Relaxed structures from a DFT study of interstitial N at the metastable form of the coincidence interface of IrAl(110) with O-terminated α-quartz SiO2(0001)

They can include metastable forms and reference structures, such as a clean host or a free molecule. Learned potentials proposed many of the starting structures, and made any amorphous part.

A periodic cell (Al63Ir63NO72Si30), relaxed in r2SCAN with the first 38 atoms held:
229
Lattice="0 8.4671 0 -14.9678 0 0 -0.5957 -0.9874 24.3808" pbc="T T T"
Al -13.239 5.797 0.033
Ir -11.657 3.868 0.146
Al -4.309 5.951 0.081
Ir -5.744 3.912 0.221
Ir -14.895 3.961 0.208
Ir -8.651 4.042 0.193
Ir -2.749 4.044 0.239
Ir -8.664 8.09 0.151
Ir -14.698 8.233 0.214
Ir -11.919 8.235 0.2
Ir -2.847 8.153 0.22
Ir -5.692 8.268 0.215
Si -12.256 1.557 21.5
Si -9.775 5.786 21.554
Si -14.774 5.717 21.72
Si -7.332 1.705 21.752
Si -2.222 1.683 21.795
Si -4.748 5.97 21.777
O -13.635 0.93 21.986
O -1.036 4.882 22.315
O -11.019 5.281 22.415
O -5.954 1.797 22.627
O -8.52 5.962 22.594
O -3.39 6.124 22.657
O -8.517 1.455 22.835
O -11.308 1.643 22.833
O -3.344 1.231 22.923
O -0.981 1.627 22.895
O -5.862 5.511 22.922
O -13.757 5.891 22.994
Al -14.227 0.885 23.607
Al -2.142 5.131 23.638
Al -4.931 0.855 23.801
Al -7.631 5.021 23.814
Al -10.921 5.033 24.148
Al -10.831 0.613 24.221
Al -1.972 0.691 24.34
Al -7.91 0.736 24.374
Al -13.244 3.767 2.09
Al -10.247 3.794 2.134
Al -10.273 8.018 2.075
Al -1.276 8.023 2.147
Ir -14.777 1.715 2.199
Ir -11.752 1.674 2.185
Ir -8.784 1.665 2.152
Ir -5.786 1.689 2.214
Ir -2.794 1.681 2.191
Al -7.269 3.804 2.174
Al -4.276 3.783 2.194
Al -1.307 3.816 2.228
Ir -14.754 5.909 2.185
Ir -11.771 5.906 2.156
Ir -8.788 5.92 2.18
Ir -5.792 5.917 2.195
Ir -2.778 5.94 2.239
Al -13.284 8.045 2.214
Al -7.268 8.012 2.168
Al -4.285 8.044 2.224
Al -13.267 1.694 4.247
Al -10.294 1.684 4.233
Al -7.285 1.685 4.246
Al -13.279 5.921 4.233
Al -10.272 5.923 4.226
Al -7.301 5.923 4.248
Al -4.289 1.689 4.271
Al -1.302 1.693 4.253
Ir -14.758 3.798 4.304
Ir -11.777 3.808 4.274
Ir -8.785 3.786 4.272
Ir -5.788 3.803 4.302
Ir -2.801 3.806 4.315
Al -4.293 5.928 4.256
Al -1.283 5.931 4.271
Ir -14.776 8.049 4.303
Ir -11.774 8.023 4.282
Ir -8.792 8.041 4.277
Ir -5.794 8.03 4.305
Ir -2.784 8.039 4.322
Ir -8.796 5.91 6.344
Ir -14.776 1.68 6.388
Ir -11.787 1.685 6.363
Ir -8.796 1.688 6.352
Ir -5.79 1.681 6.37
Ir -2.799 1.693 6.382
Al -13.278 3.806 6.416
Al -10.289 3.801 6.399
Al -7.285 3.801 6.391
Al -4.304 3.801 6.436
Al -1.292 3.805 6.413
Ir -14.773 5.931 6.367
Ir -11.781 5.918 6.353
Ir -5.788 5.914 6.368
Ir -2.798 5.916 6.38
Al -13.282 8.04 6.424
Al -10.3 8.039 6.391
Al -7.299 8.037 6.409
Al -4.279 8.042 6.421
Al -1.309 8.046 6.461
Ir -8.826 8.045 8.431
Al -13.269 1.735 8.501
Al -10.303 1.69 8.486
Al -7.297 1.678 8.466
Al -4.292 1.691 8.537
Al -1.349 1.683 8.532
Ir -14.808 3.826 8.463
Ir -11.752 3.819 8.46
Ir -8.754 3.82 8.473
Ir -5.838 3.811 8.506
Ir -2.8 3.806 8.485
Al -13.308 5.895 8.475
Al -10.289 5.934 8.486
Al -7.302 5.949 8.464
Al -4.281 5.935 8.506
Al -1.327 5.955 8.51
Ir -14.758 8.034 8.513
Ir -11.802 8.022 8.489
Ir -5.787 8.043 8.452
Ir -2.824 8.058 8.501
Ir -8.844 1.608 10.487
Ir -5.792 1.65 10.517
Ir -14.82 1.655 10.484
Ir -8.761 6.037 10.495
Ir -5.835 5.965 10.476
Al -7.3 -0.372 10.65
Ir -11.701 1.788 10.575
Ir -11.855 5.804 10.561
Ir -14.724 5.918 10.584
Ir -2.781 6.037 10.573
Ir -2.89 1.638 10.687
Al -10.158 3.898 10.656
Al -4.292 3.887 10.658
Ir -13.232 -0.253 10.827
Ir -7.336 3.752 10.889
Ir -1.246 3.822 10.886
Al -10.357 7.904 11.143
Al -13.382 3.637 11.218
Al -1.379 -0.362 11.293
Al -4.418 7.856 11.306
N -13.412 6.683 11.878
Al -7.256 5.742 12.525
Al -4.588 1.609 12.639
Al -10.087 1.663 12.589
Al -1.187 2.18 12.824
Al -2.011 5.191 12.81
Al -12.287 5.586 12.926
O -10.369 -0.077 13.034
O -4.817 -0.132 13.139
O -1.126 0.212 13.075
O -13.07 4.008 13.089
O -7.55 4.091 13.113
O -2.335 3.673 13.731
O -6.862 6.761 13.837
O -9.601 2.585 13.942
O -2.006 6.425 14.022
O -14.917 2.398 14.051
O -4.581 2.46 14.114
O -11.723 6.439 14.255
Si -8.475 3.642 14.382
Si -5.85 7.865 14.367
Si -13.839 3.47 14.481
Si -10.945 7.815 14.479
Si -1.33 7.802 14.474
Si -3.549 3.449 14.814
O -6.689 0.675 14.894
O -9.199 4.97 14.961
O -11.9 0.494 15.084
O -14.476 4.83 15.082
O -4.305 4.819 15.189
O -2.214 0.361 15.37
O -15.002 7.382 15.39
O -12.693 2.942 15.492
O -7.474 3.095 15.528
O -9.729 7.499 15.494
O -4.961 7.329 15.602
Si -6.935 1.7 16.122
O -2.814 2.849 16.117
Si -9.386 6.051 16.148
Si -12.074 1.633 16.22
Si -14.554 6.023 16.175
Si -4.484 5.968 16.31
Si -2.2 1.431 16.581
O -10.629 1.938 16.874
O -5.558 1.937 16.942
O -13.114 6.254 16.853
O -8.011 6.24 16.959
O -3.083 6.255 17.033
O -8.067 1.145 17.133
O -0.708 1.674 17.115
O -10.573 5.558 17.131
O -0.615 5.566 17.347
O -13.1 1.138 17.369
O -5.537 5.505 17.444
O -3.191 0.926 17.752
Si -9.479 1.382 17.875
Si -11.987 5.739 17.891
Si -7.009 5.671 18.076
Si -2.016 5.76 18.123
Si -14.48 1.408 18.163
Si -4.657 1.452 18.19
O -9.899 -0.045 18.498
O -12.413 4.326 18.55
O -7.501 4.231 18.598
O -5.377 0.202 18.886
O -2.528 4.409 18.862
O -14.849 0.104 19.038
O -9.326 2.445 19.084
O -14.357 2.688 19.135
O -11.87 6.824 19.077
O -4.497 2.672 19.239
O -6.997 6.676 19.348
O -1.896 6.89 19.259
Si -10.847 -0.566 19.699
Si -8.472 3.635 19.74
Si -13.317 3.76 19.767
Si -3.542 3.762 19.938
Si -6.229 -0.548 20.012
Si -0.966 -0.529 20.043
O -11.634 0.687 20.302
O -9.437 4.766 20.337
O -14.139 4.972 20.441
O -4.51 4.867 20.628
O -7.258 0.469 20.71
O -1.957 0.597 20.658
O -12.418 3.051 20.894
O -7.547 3.081 20.949
O -9.989 7.238 20.881
O -2.666 3.048 21.104
O -5.194 7.374 21.142
O -15.204 7.197 21.259

A periodic cell (Al63Ir63NO72Si30), relaxed in r2SCAN with the first 38 atoms held:
229
Lattice="0 8.4671 0 -14.9678 0 0 -0.5957 -0.9874 24.3808" pbc="T T T"
Al -13.239 5.797 0.033
Ir -11.657 3.868 0.146
Al -4.309 5.951 0.081
Ir -5.744 3.912 0.221
Ir -14.895 3.961 0.208
Ir -8.651 4.042 0.193
Ir -2.749 4.044 0.239
Ir -8.664 8.09 0.151
Ir -14.698 8.233 0.214
Ir -11.919 8.235 0.2
Ir -2.847 8.153 0.22
Ir -5.692 8.268 0.215
Si -12.256 1.557 21.5
Si -9.775 5.786 21.554
Si -14.774 5.717 21.72
Si -7.332 1.705 21.752
Si -2.222 1.683 21.795
Si -4.748 5.97 21.777
O -13.635 0.93 21.986
O -1.036 4.882 22.315
O -11.019 5.281 22.415
O -5.954 1.797 22.627
O -8.52 5.962 22.594
O -3.39 6.124 22.657
O -8.517 1.455 22.835
O -11.308 1.643 22.833
O -3.344 1.231 22.923
O -0.981 1.627 22.895
O -5.862 5.511 22.922
O -13.757 5.891 22.994
Al -14.227 0.885 23.607
Al -2.142 5.131 23.638
Al -4.931 0.855 23.801
Al -7.631 5.021 23.814
Al -10.921 5.033 24.148
Al -10.831 0.613 24.221
Al -1.972 0.691 24.34
Al -7.91 0.736 24.374
Al -13.242 3.762 2.092
Al -10.242 3.79 2.134
Al -10.27 8.012 2.075
Al -1.271 8.018 2.149
Ir -14.772 1.71 2.205
Ir -11.748 1.67 2.185
Ir -8.779 1.661 2.151
Ir -5.777 1.687 2.214
Ir -2.785 1.677 2.196
Al -7.263 3.8 2.174
Al -4.268 3.779 2.196
Al -1.3 3.812 2.231
Ir -14.747 5.904 2.193
Ir -11.767 5.899 2.158
Ir -8.782 5.916 2.179
Ir -5.782 5.913 2.197
Ir -2.769 5.936 2.242
Al -13.28 8.038 2.216
Al -7.261 8.008 2.168
Al -4.277 8.04 2.226
Al -13.26 1.686 4.25
Al -10.283 1.675 4.226
Al -7.272 1.679 4.244
Al -13.272 5.912 4.242
Al -10.265 5.914 4.229
Al -7.288 5.917 4.244
Al -4.276 1.683 4.276
Al -1.291 1.686 4.261
Ir -14.748 3.793 4.314
Ir -11.769 3.798 4.278
Ir -8.775 3.778 4.271
Ir -5.775 3.799 4.303
Ir -2.788 3.801 4.321
Al -4.278 5.922 4.262
Al -1.272 5.923 4.284
Ir -14.766 8.037 4.316
Ir -11.766 8.01 4.282
Ir -8.782 8.033 4.274
Ir -5.78 8.024 4.307
Ir -2.769 8.033 4.329
Ir -8.783 1.675 6.343
Ir -8.776 5.896 6.338
Ir -14.762 1.674 6.394
Ir -11.767 1.666 6.352
Ir -5.775 1.674 6.372
Ir -2.78 1.686 6.391
Al -13.261 3.795 6.43
Al -10.274 3.788 6.396
Al -7.268 3.789 6.389
Al -4.29 3.793 6.438
Al -1.275 3.795 6.426
Ir -14.757 5.915 6.402
Ir -11.777 5.904 6.367
Ir -5.772 5.908 6.37
Ir -2.778 5.909 6.392
Al -13.27 8.026 6.436
Al -10.288 8.023 6.388
Al -7.281 8.029 6.405
Al -4.259 8.036 6.426
Al -1.289 8.039 6.48
Al -10.258 5.912 8.438
Ir -8.805 8.03 8.419
Al -13.239 1.709 8.467
Al -10.291 1.663 8.478
Al -7.287 1.666 8.464
Al -4.275 1.681 8.539
Ir -14.782 3.797 8.496
Ir -11.724 3.78 8.464
Ir -8.732 3.794 8.471
Ir -5.821 3.802 8.511
Ir -2.783 3.798 8.485
Al -7.283 5.936 8.464
Al -4.271 5.93 8.508
Al -1.294 5.945 8.544
Ir -11.782 8.025 8.494
Ir -5.771 8.039 8.451
Ir -14.732 8.054 8.537
Ir -2.802 8.051 8.509
Al -1.327 1.668 8.578
Al -13.299 5.889 8.552
Ir -8.858 1.57 10.487
Ir -5.788 1.65 10.515
Ir -11.721 5.783 10.48
Ir -8.77 6.015 10.477
Ir -5.826 5.955 10.48
Al -7.29 -0.392 10.632
Ir -14.611 1.712 10.559
Ir -11.818 1.848 10.616
Ir -14.845 6.006 10.621
Ir -2.791 6.029 10.576
Ir -2.891 1.605 10.689
Al -10.102 3.83 10.678
Al -4.266 3.89 10.665
Ir -7.329 3.753 10.893
Ir -1.267 3.785 10.888
Ir -13.169 7.946 10.94
Al -13.446 3.881 11.17
Al -10.353 7.875 11.161
Al -1.333 -0.358 11.322
Al -4.419 7.852 11.324
N -13.203 1.067 11.871
Al -7.249 5.763 12.517
Al -9.926 1.611 12.624
Al -4.59 1.626 12.638
Al -12.802 5.998 12.648
Al -1.959 5.248 12.799
Al -1.176 2.253 12.876
O -10.416 -0.073 13.018
O -13.187 4.241 13.012
O -4.833 -0.106 13.146
O -1.103 0.301 13.088
O -7.552 4.123 13.119
O -2.317 3.741 13.745
O -6.905 6.816 13.821
O -9.526 2.533 13.989
O -2.002 6.504 13.996
O -14.887 2.501 14.063
O -4.574 2.519 14.085
O -12.128 6.645 14.076
Si -5.886 -0.557 14.362
Si -13.825 3.618 14.432
Si -8.464 3.665 14.396
Si -11.148 7.854 14.418
Si -1.342 7.88 14.478
Si -3.558 3.515 14.799
O -6.712 0.736 14.873
O -9.256 4.965 14.938
O -11.953 0.637 15.024
O -14.53 4.923 15.081
O -4.321 4.885 15.156
O -2.254 0.438 15.347
O -12.66 3.097 15.434
O -9.977 7.421 15.444
O -15.04 7.469 15.429
O -7.45 3.168 15.553
O -5.007 7.377 15.605
Si -6.964 1.741 16.121
O -2.867 2.908 16.122
Si -9.498 6.032 16.124
Si -12.11 1.758 16.174
Si -14.594 6.093 16.19
Si -4.54 6.006 16.299
Si -2.246 1.49 16.577
O -10.672 1.997 16.874
O -13.157 6.305 16.881
O -8.128 6.279 16.939
O -5.598 1.948 16.96
O -8.127 1.168 17.086
O -0.762 1.738 17.122
O -10.643 5.491 17.125
O -3.16 6.28 17.068
O -13.155 1.252 17.307
O -0.669 5.619 17.343
O -5.636 5.524 17.379
O -3.224 0.949 17.739
Si -9.528 1.401 17.855
Si -12.039 5.727 17.898
Si -7.097 5.699 18.033
Si -14.522 1.436 18.143
Si -2.067 5.78 18.13
Si -4.688 1.457 18.197
O -9.95 -0.035 18.462
O -12.489 4.31 18.527
O -7.562 4.253 18.568
O -5.395 0.196 18.882
O -2.555 4.412 18.854
O -14.878 0.094 18.975
O -9.342 2.431 19.088
O -11.874 6.794 19.096
O -14.402 2.663 19.183
O -4.52 2.668 19.256
O -7.045 6.694 19.315
O -1.935 6.894 19.282
Si -10.856 -0.575 19.69
Si -8.489 3.629 19.733
Si -13.347 3.741 19.773
Si -3.554 3.758 19.941
Si -6.253 -0.556 20.001
Si -0.966 -0.528 20.025
O -11.642 0.671 20.309
O -9.451 4.749 20.351
O -14.146 4.961 20.45
O -4.516 4.862 20.635
O -7.267 0.463 20.717
O -1.941 0.605 20.655
O -12.414 3.046 20.883
O -7.542 3.072 20.927
O -9.974 7.233 20.86
O -2.669 3.047 21.102
O -5.214 7.357 21.124
O -15.187 7.196 21.232

A periodic cell (Al63Ir63NO72Si30), relaxed in r2SCAN with the first 38 atoms held:
229
Lattice="0 8.4671 0 -14.9678 0 0 -0.5957 -0.9874 24.3808" pbc="T T T"
Al -13.239 5.797 0.033
Ir -11.657 3.868 0.146
Al -4.309 5.951 0.081
Ir -5.744 3.912 0.221
Ir -14.895 3.961 0.208
Ir -8.651 4.042 0.193
Ir -2.749 4.044 0.239
Ir -8.664 8.09 0.151
Ir -14.698 8.233 0.214
Ir -11.919 8.235 0.2
Ir -2.847 8.153 0.22
Ir -5.692 8.268 0.215
Si -12.256 1.557 21.5
Si -9.775 5.786 21.554
Si -14.774 5.717 21.72
Si -7.332 1.705 21.752
Si -2.222 1.683 21.795
Si -4.748 5.97 21.777
O -13.635 0.93 21.986
O -1.036 4.882 22.315
O -11.019 5.281 22.415
O -5.954 1.797 22.627
O -8.52 5.962 22.594
O -3.39 6.124 22.657
O -8.517 1.455 22.835
O -11.308 1.643 22.833
O -3.344 1.231 22.923
O -0.981 1.627 22.895
O -5.862 5.511 22.922
O -13.757 5.891 22.994
Al -14.227 0.885 23.607
Al -2.142 5.131 23.638
Al -4.931 0.855 23.801
Al -7.631 5.021 23.814
Al -10.921 5.033 24.148
Al -10.831 0.613 24.221
Al -1.972 0.691 24.34
Al -7.91 0.736 24.374
Al -13.245 3.773 2.093
Al -10.244 3.801 2.133
Al -10.272 8.025 2.074
Al -1.273 8.032 2.148
Ir -14.776 1.724 2.2
Ir -11.751 1.681 2.18
Ir -8.781 1.672 2.15
Ir -5.78 1.698 2.214
Ir -2.789 1.689 2.193
Al -7.263 3.812 2.174
Al -4.27 3.793 2.197
Al -1.306 3.825 2.231
Ir -14.753 5.915 2.184
Ir -11.769 5.911 2.151
Ir -8.783 5.927 2.176
Ir -5.785 5.926 2.193
Ir -2.773 5.949 2.238
Al -7.262 8.022 2.167
Al -13.285 8.053 2.213
Al -4.28 8.054 2.224
Al -13.266 1.705 4.248
Al -10.291 1.694 4.228
Al -7.276 1.699 4.248
Al -13.28 5.931 4.231
Al -10.27 5.933 4.219
Al -7.289 5.936 4.242
Al -4.278 1.706 4.276
Al -1.296 1.709 4.26
Ir -14.756 3.812 4.309
Ir -11.775 3.816 4.268
Ir -8.78 3.797 4.267
Ir -5.779 3.819 4.301
Ir -2.792 3.823 4.318
Al -4.283 5.94 4.261
Al -1.277 5.942 4.278
Ir -11.772 8.031 4.273
Ir -5.784 8.045 4.304
Ir -14.771 8.06 4.303
Ir -8.786 8.053 4.271
Ir -2.776 8.052 4.323
Ir -8.792 1.705 6.346
Ir -11.781 5.932 6.341
Ir -8.785 5.921 6.326
Ir -14.769 1.697 6.394
Ir -11.779 1.692 6.35
Ir -5.777 1.705 6.37
Ir -2.788 1.719 6.385
Al -13.278 3.817 6.421
Al -10.287 3.809 6.387
Al -7.272 3.815 6.388
Al -4.287 3.823 6.449
Al -1.285 3.822 6.442
Ir -14.763 5.946 6.379
Ir -5.778 5.935 6.367
Ir -2.785 5.932 6.388
Al -13.279 8.056 6.433
Al -10.295 8.055 6.379
Al -7.286 8.06 6.402
Al -4.265 8.065 6.425
Al -1.295 8.068 6.466
Ir -11.748 3.82 8.436
Al -10.273 5.947 8.415
Al -7.311 5.971 8.445
Ir -8.813 8.068 8.411
Ir -5.777 8.076 8.446
Al -13.263 1.74 8.513
Al -10.316 1.705 8.501
Al -7.29 1.701 8.458
Ir -14.786 3.847 8.494
Ir -8.748 3.83 8.463
Ir -5.823 3.837 8.508
Ir -2.795 3.835 8.519
Al -13.292 5.925 8.508
Al -4.265 5.97 8.515
Al -1.28 5.971 8.523
Ir -14.738 8.067 8.534
Ir -11.784 8.061 8.474
Ir -2.8 8.085 8.485
Al -4.267 1.715 8.56
Al -1.313 1.714 8.556
Ir -11.737 5.842 10.437
Ir -5.877 6.017 10.437
Ir -8.848 1.61 10.486
Ir -14.772 1.737 10.523
Ir -5.804 1.66 10.52
Ir -8.816 6.062 10.47
Ir -2.748 6.159 10.523
Al -7.326 -0.361 10.638
Ir -11.748 1.793 10.592
Ir -14.747 5.939 10.577
Ir -2.833 1.557 10.673
Al -10.147 3.874 10.658
Al -4.486 3.846 10.758
Ir -13.251 -0.368 10.857
Ir -7.355 3.788 10.879
Ir -1.32 3.866 10.987
Al -13.315 3.763 11.182
Al -10.504 7.915 11.195
Al -4.467 7.915 11.227
Al -1.131 -0.35 11.335
N -3.131 4.594 11.785
Al -7.267 5.76 12.498
Al -4.568 1.599 12.632
Al -10.095 1.662 12.595
Al -12.883 6.1 12.567
Al -1.024 2.177 12.934
O -10.398 -0.063 13.038
O -13.103 4.306 12.988
O -4.831 -0.136 13.099
O -7.578 4.121 13.1
Al -1.931 5.017 13.086
O -1.09 0.271 13.155
O -6.891 6.78 13.812
O -9.566 2.544 13.949
O -14.618 2.414 13.982
O -2.092 3.483 14.024
O -1.999 6.455 14.017
O -12.201 6.717 14.017
O -4.496 2.44 14.104
Si -5.85 7.862 14.335
Si -13.69 3.631 14.395
Si -8.479 3.639 14.374
Si -11.169 7.865 14.411
Si -1.342 7.827 14.519
O -6.666 0.676 14.888
Si -3.487 3.366 14.903
O -11.936 0.672 15.026
O -9.247 4.939 14.952
O -14.525 4.866 15.05
O -4.19 4.794 15.17
O -2.259 0.356 15.412
O -12.539 3.168 15.442
O -15.027 7.412 15.443
O -10.026 7.381 15.448
O -7.451 3.106 15.506
O -4.933 7.293 15.533
Si -6.944 1.701 16.11
Si -9.489 6.015 16.125
Si -12.064 1.795 16.175
Si -14.564 6.031 16.177
O -2.956 2.781 16.302
Si -4.485 5.942 16.276
Si -2.267 1.369 16.673
O -13.119 6.242 16.848
O -10.629 1.997 16.884
O -8.105 6.287 16.916
O -5.581 1.928 16.952
O -8.101 1.14 17.09
O -3.131 6.246 17.079
O -0.775 1.652 17.171
O -10.598 5.467 17.164
O -13.139 1.31 17.291
O -5.622 5.495 17.334
O -0.636 5.556 17.333
O -3.248 0.809 17.821
Si -9.495 1.389 17.864
Si -12.011 5.71 17.9
Si -7.076 5.691 18.006
Si -2.021 5.77 18.134
Si -14.49 1.438 18.159
Si -4.691 1.444 18.208
O -9.933 -0.042 18.469
O -12.458 4.303 18.549
O -7.557 4.251 18.548
O -5.465 0.239 18.911
O -2.508 4.428 18.9
O -14.783 0.105 19.03
O -9.312 2.419 19.096
O -11.882 6.808 19.074
O -14.405 2.689 19.174
O -4.484 2.683 19.223
O -1.861 6.922 19.24
O -7.023 6.674 19.299
Si -10.859 -0.572 19.685
Si -8.47 3.631 19.726
Si -13.343 3.75 19.78
Si -3.54 3.766 19.945
Si -6.279 -0.565 20.017
Si -0.923 -0.51 20.032
O -11.64 0.679 20.303
O -9.433 4.745 20.356
O -14.142 4.977 20.443
O -1.916 0.62 20.645
O -4.516 4.863 20.632
O -7.302 0.43 20.753
O -12.425 3.05 20.897
O -7.515 3.067 20.914
O -9.987 7.227 20.858
O -2.679 3.049 21.118
O -5.217 7.356 21.123
O -15.194 7.2 21.259

A periodic cell (Al63Ir63NO72Si30), relaxed in r2SCAN with the first 38 atoms held:
229
Lattice="0 8.4671 0 -14.9678 0 0 -0.5957 -0.9874 24.3808" pbc="T T T"
Al -13.239 5.797 0.033
Ir -11.657 3.868 0.146
Al -4.309 5.951 0.081
Ir -5.744 3.912 0.221
Ir -14.895 3.961 0.208
Ir -8.651 4.042 0.193
Ir -2.749 4.044 0.239
Ir -8.664 8.09 0.151
Ir -14.698 8.233 0.214
Ir -11.919 8.235 0.2
Ir -2.847 8.153 0.22
Ir -5.692 8.268 0.215
Si -12.256 1.557 21.5
Si -9.775 5.786 21.554
Si -14.774 5.717 21.72
Si -7.332 1.705 21.752
Si -2.222 1.683 21.795
Si -4.748 5.97 21.777
O -13.635 0.93 21.986
O -1.036 4.882 22.315
O -11.019 5.281 22.415
O -5.954 1.797 22.627
O -8.52 5.962 22.594
O -3.39 6.124 22.657
O -8.517 1.455 22.835
O -11.308 1.643 22.833
O -3.344 1.231 22.923
O -0.981 1.627 22.895
O -5.862 5.511 22.922
O -13.757 5.891 22.994
Al -14.227 0.885 23.607
Al -2.142 5.131 23.638
Al -4.931 0.855 23.801
Al -7.631 5.021 23.814
Al -10.921 5.033 24.148
Al -10.831 0.613 24.221
Al -1.972 0.691 24.34
Al -7.91 0.736 24.374
Al -13.243 3.765 2.091
Al -10.24 3.793 2.132
Al -10.268 8.017 2.074
Al -1.272 8.021 2.15
Ir -14.773 1.715 2.202
Ir -11.744 1.673 2.18
Ir -8.774 1.665 2.151
Ir -5.776 1.69 2.22
Ir -2.786 1.681 2.201
Al -7.259 3.804 2.176
Al -4.267 3.782 2.201
Al -1.302 3.815 2.233
Ir -14.75 5.908 2.19
Ir -11.765 5.904 2.153
Ir -8.778 5.919 2.179
Ir -5.777 5.917 2.203
Al -13.281 8.044 2.214
Al -7.257 8.011 2.168
Al -4.276 8.044 2.229
Ir -2.77 5.936 2.252
Al -13.255 1.693 4.242
Al -10.279 1.683 4.226
Al -7.273 1.685 4.249
Al -13.273 5.918 4.235
Al -10.262 5.921 4.226
Al -7.285 5.923 4.246
Al -4.273 1.689 4.284
Al -1.288 1.692 4.262
Ir -14.749 3.798 4.312
Ir -11.765 3.805 4.266
Ir -8.771 3.786 4.271
Ir -5.773 3.805 4.314
Ir -2.786 3.804 4.338
Al -4.275 5.926 4.276
Al -1.27 5.928 4.291
Ir -14.765 8.047 4.307
Ir -11.763 8.019 4.272
Ir -8.777 8.04 4.273
Ir -5.778 8.029 4.314
Ir -2.77 8.038 4.338
Ir -11.761 1.678 6.341
Ir -11.77 5.915 6.344
Ir -8.772 5.905 6.338
Ir -14.752 1.679 6.387
Ir -8.781 1.689 6.354
Ir -5.776 1.683 6.377
Ir -2.775 1.691 6.412
Al -13.259 3.807 6.414
Al -10.275 3.796 6.389
Al -7.267 3.797 6.399
Al -1.269 3.806 6.446
Ir -14.75 5.929 6.386
Ir -5.78 5.919 6.384
Ir -2.777 5.91 6.415
Al -13.265 8.033 6.43
Al -10.28 8.037 6.376
Al -7.284 8.042 6.412
Al -4.261 8.037 6.436
Al -4.288 3.805 6.46
Al -1.277 8.038 6.478
Ir -11.732 3.803 8.438
Al -10.264 5.928 8.422
Ir -8.806 8.049 8.421
Al -13.218 1.711 8.469
Al -10.304 1.685 8.512
Al -7.292 1.679 8.488
Al -4.302 1.695 8.517
Al -1.252 1.69 8.539
Ir -14.751 3.833 8.487
Ir -8.741 3.81 8.475
Ir -5.834 3.8 8.543
Ir -2.786 3.812 8.533
Al -13.285 5.913 8.548
Al -7.297 5.947 8.487
Al -4.3 5.926 8.512
Ir -14.723 8.038 8.541
Ir -11.762 8.033 8.459
Ir -2.79 8.032 8.512
Ir -5.776 8.055 8.468
Al -1.252 5.936 8.556
Ir -8.852 1.587 10.511
Ir -2.821 1.633 10.501
Ir -14.626 1.705 10.487
Ir -11.713 5.804 10.462
Ir -5.836 5.981 10.513
Ir -2.795 5.976 10.542
Ir -8.811 6.05 10.491
Al -7.323 -0.381 10.609
Ir -5.79 1.664 10.58
Ir -11.743 1.784 10.608
Al -10.126 3.849 10.665
Al -4.288 3.858 10.716
Ir -14.788 5.931 10.661
Ir -13.165 -0.417 10.869
Ir -1.256 3.709 10.883
Ir -7.385 3.785 10.903
N -2.765 -0.4 10.966
Al -13.269 3.772 11.232
Al -10.475 7.908 11.224
Al -0.886 -0.325 11.398
Al -4.611 7.958 11.402
Al -7.282 5.784 12.524
Al -10.137 1.673 12.605
Al -12.908 6.103 12.592
Al -1.791 5.219 12.753
Al -0.997 2.295 12.895
Al -5.468 1.658 12.957
O -13.09 4.301 13.041
O -10.39 -0.057 13.07
O -1.054 0.405 13.132
O -4.905 -0.099 13.211
O -7.585 4.143 13.152
O -2.237 3.751 13.746
O -1.944 6.551 13.87
O -7 6.814 13.89
O -9.604 2.575 13.955
O -4.615 2.673 14.003
O -12.215 6.728 14.04
O -14.733 2.528 14.089
Si -11.198 -0.577 14.425
Si -8.556 3.699 14.387
Si -5.932 7.857 14.403
Si -1.341 -0.556 14.463
Si -13.721 3.693 14.453
O -6.627 0.88 14.709
Si -3.529 3.565 14.741
O -9.332 4.996 14.942
O -11.977 0.71 15.005
O -14.515 4.963 15.073
O -4.242 4.964 15.135
O -2.304 0.401 15.35
O -15.061 7.495 15.438
O -12.582 3.194 15.495
O -7.536 3.183 15.548
O -10.071 7.434 15.498
O -5.111 7.394 15.695
Si -6.996 1.774 16.084
O -2.914 2.888 16.069
Si -9.546 6.05 16.145
Si -12.107 1.802 16.185
Si -14.6 6.123 16.191
Si -4.551 6.009 16.326
Si -2.285 1.483 16.554
O -5.639 1.947 16.93
O -10.664 1.984 16.89
O -13.169 6.328 16.898
O -8.144 6.282 16.921
O -8.144 1.09 16.986
O -0.802 1.735 17.106
O -3.196 6.327 17.112
O -10.654 5.487 17.172
O -13.181 1.295 17.29
O -0.697 5.634 17.32
O -5.66 5.464 17.358
O -3.264 0.962 17.722
Si -9.512 1.36 17.834
Si -12.062 5.734 17.918
Si -7.115 5.694 18.018
Si -14.552 1.449 18.125
Si -2.077 5.794 18.137
Si -4.722 1.475 18.182
O -9.94 -0.065 18.455
O -12.518 4.311 18.525
O -7.586 4.255 18.557
O -2.567 4.415 18.839
O -5.431 0.221 18.873
O -14.886 0.101 18.958
O -9.278 2.386 19.06
O -11.895 6.801 19.116
O -14.44 2.672 19.173
O -4.549 2.695 19.224
O -7.042 6.697 19.29
O -1.926 6.89 19.299
Si -10.856 -0.578 19.692
Si -8.49 3.617 19.73
Si -13.372 3.735 19.77
Si -3.565 3.76 19.93
Si -6.262 -0.556 19.998
Si -0.956 -0.523 20.028
O -11.623 0.68 20.308
O -9.461 4.725 20.357
O -14.16 4.959 20.445
O -4.519 4.863 20.632
O -7.276 0.453 20.724
O -1.935 0.605 20.656
O -9.964 7.226 20.849
O -12.431 3.039 20.87
O -7.532 3.069 20.919
O -2.681 3.035 21.081
O -5.212 7.352 21.105
O -15.169 7.201 21.228
